Relaxed structures: F-43m InSb(110) on P42/nmc HfO2(101)

3 cells of InSb(110) on 4 of HfO2(101), with [001] along [10-1]; the film is strained by +3.0% and −4.0% in the plane and +1.1% along its normal. The learned potential PET-MAD placed the film on the substrate, for up to three pairs of terminations. DFT then relaxed up to 6 Å on each side of the interface, with the rest of the substrate held and the rest of the film rigid, and the same atoms of each slab alone.

The interface (56 Hf, 30 In, 112 O and 30 Sb atoms), relaxed in r2SCAN+rVV10:
228
Lattice="0 6.265 0 -14.2569 0 0 0 0 56" pbc="T T F"
O -12.491 5.683 6.591
O -8.926 5.683 6.591
O -5.362 5.683 6.591
O -1.798 5.683 6.591
O -10.693 2.238 6.794
O -7.128 2.238 6.794
O -3.564 2.238 6.794
O 0 2.238 6.794
Hf -12.481 1.302 7.425
Hf -8.917 1.302 7.425
Hf -5.352 1.302 7.425
Hf -1.788 1.302 7.425
Hf -14.245 4.524 7.522
Hf -10.681 4.524 7.522
Hf -7.116 4.524 7.522
Hf -3.552 4.524 7.522
O -12.471 3.644 8.106
O -8.907 3.644 8.106
O -5.343 3.644 8.106
O -1.779 3.644 8.106
O -10.698 0.114 8.351
O -7.134 0.114 8.351
O -3.57 0.114 8.351
O -0.006 0.114 8.351
O -12.479 1.509 9.493
O -8.915 1.509 9.493
O -5.35 1.509 9.493
O -1.786 1.509 9.493
O -14.255 4.261 9.755
O -10.691 4.261 9.755
O -7.126 4.261 9.755
O -3.562 4.261 9.755
Hf -10.692 0.277 10.395
Hf -7.127 0.277 10.395
Hf -3.563 0.277 10.395
Hf 0.001 0.277 10.395
Hf -12.476 3.38 10.351
Hf -8.911 3.38 10.351
Hf -5.347 3.38 10.351
Hf -1.783 3.38 10.351
O -12.474 5.679 10.979
O -8.91 5.679 10.979
O -5.346 5.679 10.979
O -1.782 5.679 10.979
O -10.693 2.149 11.245
O -7.128 2.149 11.245
O -3.564 2.149 11.245
O 0 2.149 11.245
O -12.475 3.565 12.435
O -8.911 3.565 12.435
O -5.346 3.565 12.435
O -1.782 3.565 12.435
O -10.693 0.022 12.72
O -7.128 0.022 12.72
O -3.564 0.022 12.72
O 0 0.022 12.72
Hf -10.693 2.3 13.31
Hf -7.128 2.3 13.31
Hf -3.564 2.3 13.31
Hf 0 2.3 13.31
Hf -12.475 5.433 13.31
Hf -8.911 5.433 13.31
Hf -5.346 5.433 13.31
Hf -1.782 5.433 13.31
O -12.475 1.446 13.901
O -8.911 1.446 13.901
O -5.346 1.446 13.901
O -1.782 1.446 13.901
O -10.693 4.168 14.185
O -7.128 4.168 14.185
O -3.564 4.168 14.185
O 0 4.168 14.185
O -12.475 5.593 15.367
O -8.911 5.593 15.367
O -5.346 5.593 15.367
O -1.782 5.593 15.367
O -10.693 2.05 15.651
O -7.128 2.05 15.651
O -3.564 2.05 15.651
O 0 2.05 15.651
Hf -12.475 1.196 16.242
Hf -8.911 1.196 16.242
Hf -5.346 1.196 16.242
Hf -1.782 1.196 16.242
Hf -10.693 4.328 16.242
Hf -7.128 4.328 16.242
Hf -3.564 4.328 16.242
Hf 0 4.328 16.242
O -12.475 3.474 16.832
O -8.911 3.474 16.832
O -5.346 3.474 16.832
O -1.782 3.474 16.832
O -10.693 6.196 17.116
O -7.128 6.196 17.116
O -3.564 6.196 17.116
O 0 6.196 17.116
O -12.475 1.356 18.298
O -8.911 1.356 18.298
O -5.346 1.356 18.298
O -1.782 1.356 18.298
O -10.693 4.077 18.582
O -7.128 4.077 18.582
O -3.564 4.077 18.582
O 0 4.077 18.582
Hf -10.693 0.091 19.173
Hf -7.128 0.091 19.173
Hf -3.564 0.091 19.173
Hf 0 0.091 19.173
Hf -12.475 3.223 19.173
Hf -8.911 3.223 19.173
Hf -5.346 3.223 19.173
Hf -1.782 3.223 19.173
O -12.475 5.502 19.764
O -8.911 5.502 19.764
O -5.346 5.502 19.764
O -1.782 5.502 19.764
O -10.693 1.959 20.048
O -7.128 1.959 20.048
O -3.564 1.959 20.048
O 0 1.959 20.048
O -12.52 3.398 21.238
O -8.918 3.371 21.238
O -5.328 3.366 21.246
O -1.691 3.433 21.219
O -3.587 6.043 21.503
O -14.21 6.102 21.545
O -10.725 6.095 21.547
O -7.14 6.116 21.523
Hf -5.365 5.235 22.047
Hf -10.724 2.074 22.113
Hf -7.144 2.094 22.132
Hf -3.544 2.086 22.105
Hf -0.042 2.153 22.086
Hf -8.928 5.236 22.074
Hf -12.481 5.234 22.193
Hf -1.78 5.302 22.184
O -1.787 1.209 22.488
O -8.942 1.254 22.724
O -5.328 1.264 22.742
O -12.508 1.338 22.802
O -10.779 3.889 23.026
O -3.37 3.891 23.029
O -7.131 3.985 22.99
O -0.004 4.058 23.068
O -5.14 5.339 24.038
O -9.072 5.346 24.069
O -12.358 5.519 24.28
O -1.842 5.575 24.304
O -7.132 1.755 24.36
O -0.139 1.835 24.425
O -3.491 1.702 24.524
O -10.7 1.711 24.603
Hf -5.375 0.87 24.991
Hf -7.116 3.974 25.019
Hf -3.605 4.13 25.047
Hf -8.867 0.857 25.066
Hf -12.594 1.147 25.058
Hf -10.615 4.085 25.069
Hf -0.034 4.273 25.071
Hf -1.773 1.115 25.344
O -8.875 3.138 25.614
O -5.325 3.144 25.579
O -12.557 3.311 25.553
O -1.758 3.361 25.693
O -7.076 5.856 25.687
O -14.211 6.074 26.12
O -4.026 5.81 26.206
O -10.085 5.697 26.262
Sb -7.09 1.369 27.989
Sb -11.783 1.487 28.116
Sb -2.308 1.375 28.266
In -9.528 6.126 28.344
In -4.661 6.139 28.317
In -14.127 0.029 28.44
In -7.074 2.735 30.427
In -11.81 2.873 30.531
Sb -9.412 4.341 30.501
Sb -4.739 4.349 30.484
Sb -14.171 4.386 30.494
In -2.314 2.938 30.567
Sb -11.818 1.247 32.818
Sb -7.065 1.247 32.818
Sb -2.313 1.247 32.818
In -14.194 5.965 32.818
In -9.442 5.965 32.818
In -4.689 5.965 32.818
In -11.818 2.832 35.152
In -7.066 2.832 35.152
In -2.313 2.832 35.152
Sb -14.194 4.38 35.152
Sb -9.442 4.38 35.152
Sb -4.689 4.38 35.152
Sb -11.818 1.247 37.486
Sb -7.065 1.247 37.486
Sb -2.313 1.247 37.486
In -14.194 5.965 37.486
In -9.442 5.965 37.486
In -4.689 5.965 37.486
In -11.818 2.832 39.819
In -7.066 2.832 39.819
In -2.313 2.832 39.819
Sb -14.194 4.38 39.819
Sb -9.442 4.38 39.819
Sb -4.689 4.38 39.819
Sb -11.818 1.247 42.153
Sb -7.065 1.247 42.153
Sb -2.313 1.247 42.153
In -14.194 5.965 42.153
In -9.442 5.965 42.153
In -4.689 5.965 42.153
In -11.818 2.832 44.487
In -7.066 2.832 44.487
In -2.313 2.832 44.487
Sb -14.194 4.38 44.487
Sb -9.442 4.38 44.487
Sb -4.689 4.38 44.487
Sb -11.813 1.202 46.785
Sb -7.061 1.202 46.785
Sb -2.308 1.202 46.785
In -14.189 5.908 46.882
In -9.437 5.908 46.882
In -4.685 5.908 46.882
In -11.824 3.299 48.633
In -7.072 3.299 48.633
In -2.319 3.299 48.633
Sb -14.197 4.614 49.422
Sb -9.444 4.614 49.422
Sb -4.692 4.614 49.422

The strained slab of F-43m InSb(110) alone (30 In and 30 Sb atoms), relaxed in r2SCAN+rVV10:
60
Lattice="0 6.265 0 -14.2569 0 0 0 0 34.56" pbc="T T F"
Sb -11.821 1.501 6.494
Sb -7.069 1.501 6.494
Sb -2.317 1.501 6.494
In -14.198 0.18 7.298
In -9.445 0.18 7.298
In -4.693 0.18 7.298
In -11.818 2.775 9.037
In -7.066 2.775 9.037
In -2.314 2.775 9.037
Sb -14.195 4.344 9.148
Sb -9.442 4.344 9.148
Sb -4.69 4.344 9.148
Sb -11.819 1.261 11.446
Sb -7.067 1.261 11.446
Sb -2.315 1.261 11.446
In -14.196 5.979 11.446
In -9.443 5.979 11.446
In -4.691 5.979 11.446
In -11.82 2.846 13.78
In -7.067 2.846 13.78
In -2.315 2.846 13.78
Sb -14.196 4.394 13.78
Sb -9.443 4.394 13.78
Sb -4.691 4.394 13.78
Sb -11.819 1.261 16.113
Sb -7.067 1.261 16.113
Sb -2.315 1.261 16.113
In -14.196 5.979 16.113
In -9.443 5.979 16.113
In -4.691 5.979 16.113
In -11.82 2.846 18.447
In -7.067 2.846 18.447
In -2.315 2.846 18.447
Sb -14.196 4.394 18.447
Sb -9.443 4.394 18.447
Sb -4.691 4.394 18.447
Sb -11.819 1.261 20.781
Sb -7.067 1.261 20.781
Sb -2.315 1.261 20.781
In -14.196 5.979 20.781
In -9.443 5.979 20.781
In -4.691 5.979 20.781
In -11.82 2.846 23.115
In -7.067 2.846 23.115
In -2.315 2.846 23.115
Sb -14.196 4.394 23.115
Sb -9.443 4.394 23.115
Sb -4.691 4.394 23.115
Sb -11.815 1.216 25.413
Sb -7.062 1.216 25.413
Sb -2.31 1.216 25.413
In -14.191 5.922 25.51
In -9.439 5.922 25.51
In -4.686 5.922 25.51
In -11.826 3.313 27.261
In -7.073 3.313 27.261
In -2.321 3.313 27.261
Sb -14.198 4.628 28.05
Sb -9.446 4.628 28.05
Sb -4.694 4.628 28.05
